Relaxed crystal structures

Mn2Co2Ga3 (I4/mmm), relaxed in r2SCAN:
{"group": "I4/mmm", "cell": {"a": 2.922, "c": 20.988}, "sites": [["Ga", "2a", 0, 0, 0], ["Co", "4e", 0, 0, 0.4334], ["Ga", "4e", 0, 0, 0.131], ["Mn", "4e", 0, 0, 0.2907]]}

SrCo2Ga2 (I4/mmm), relaxed in r2SCAN:
{"group": "I4/mmm", "cell": {"a": 4.24, "c": 10.22}, "sites": [["Sr", "2a", 0, 0, 0], ["Co", "4d", 0, 0.5, 0.25], ["Ga", "4e", 0, 0, 0.3512]]}

LaCo2Ga2 (I4/mmm), relaxed in r2SCAN:
{"group": "I4/mmm", "cell": {"a": 4.243, "c": 9.887}, "sites": [["La", "2a", 0, 0, 0], ["Co", "4d", 0, 0.5, 0.25], ["Ga", "4e", 0, 0, 0.3607]]}

Mn2CoGa (R-3m), relaxed in r2SCAN:
{"group": "R-3m", "cell": {"a": 4.154, "c": 20.879}, "sites": [["Co", "6c", 0, 0, 0.0632], ["Mn", "6c", 0, 0, 0.1872], ["Mn", "6c", 0, 0, 0.3105], ["Ga", "6c", 0, 0, 0.4323]]}

MnCoGa2 (P-3m1), relaxed in r2SCAN:
{"group": "P-3m1", "cell": {"a": 4.162, "c": 7.521}, "sites": [["Ga", "2d", "1/3", "2/3", 0.0762], ["Mn", "2d", "1/3", "2/3", 0.4129], ["Co", "2d", "1/3", "2/3", 0.7478], ["Ga", "2c", 0, 0, 0.3021]]}

Mn2CoGa (R-3m), relaxed in r2SCAN:
{"group": "R-3m", "cell": {"a": 4.156, "c": 41.181}, "sites": [["Co", "6c", 0, 0, 0.0313], ["Mn", "6c", 0, 0, 0.0932], ["Mn", "6c", 0, 0, 0.1563], ["Co", "6c", 0, 0, 0.2189], ["Ga", "6c", 0, 0, 0.2814], ["Mn", "6c", 0, 0, 0.3438], ["Mn", "6c", 0, 0, 0.4049], ["Ga", "6c", 0, 0, 0.4659]]}

Mn2CoGa (R-3m), relaxed in PBE:
{"group": "R-3m", "cell": {"a": 4.088, "c": 40.419}, "sites": [["Co", "6c", 0, 0, 0.031], ["Mn", "6c", 0, 0, 0.0923], ["Mn", "6c", 0, 0, 0.1563], ["Co", "6c", 0, 0, 0.2192], ["Ga", "6c", 0, 0, 0.2815], ["Mn", "6c", 0, 0, 0.3443], ["Mn", "6c", 0, 0, 0.4046], ["Ga", "6c", 0, 0, 0.4655]]}
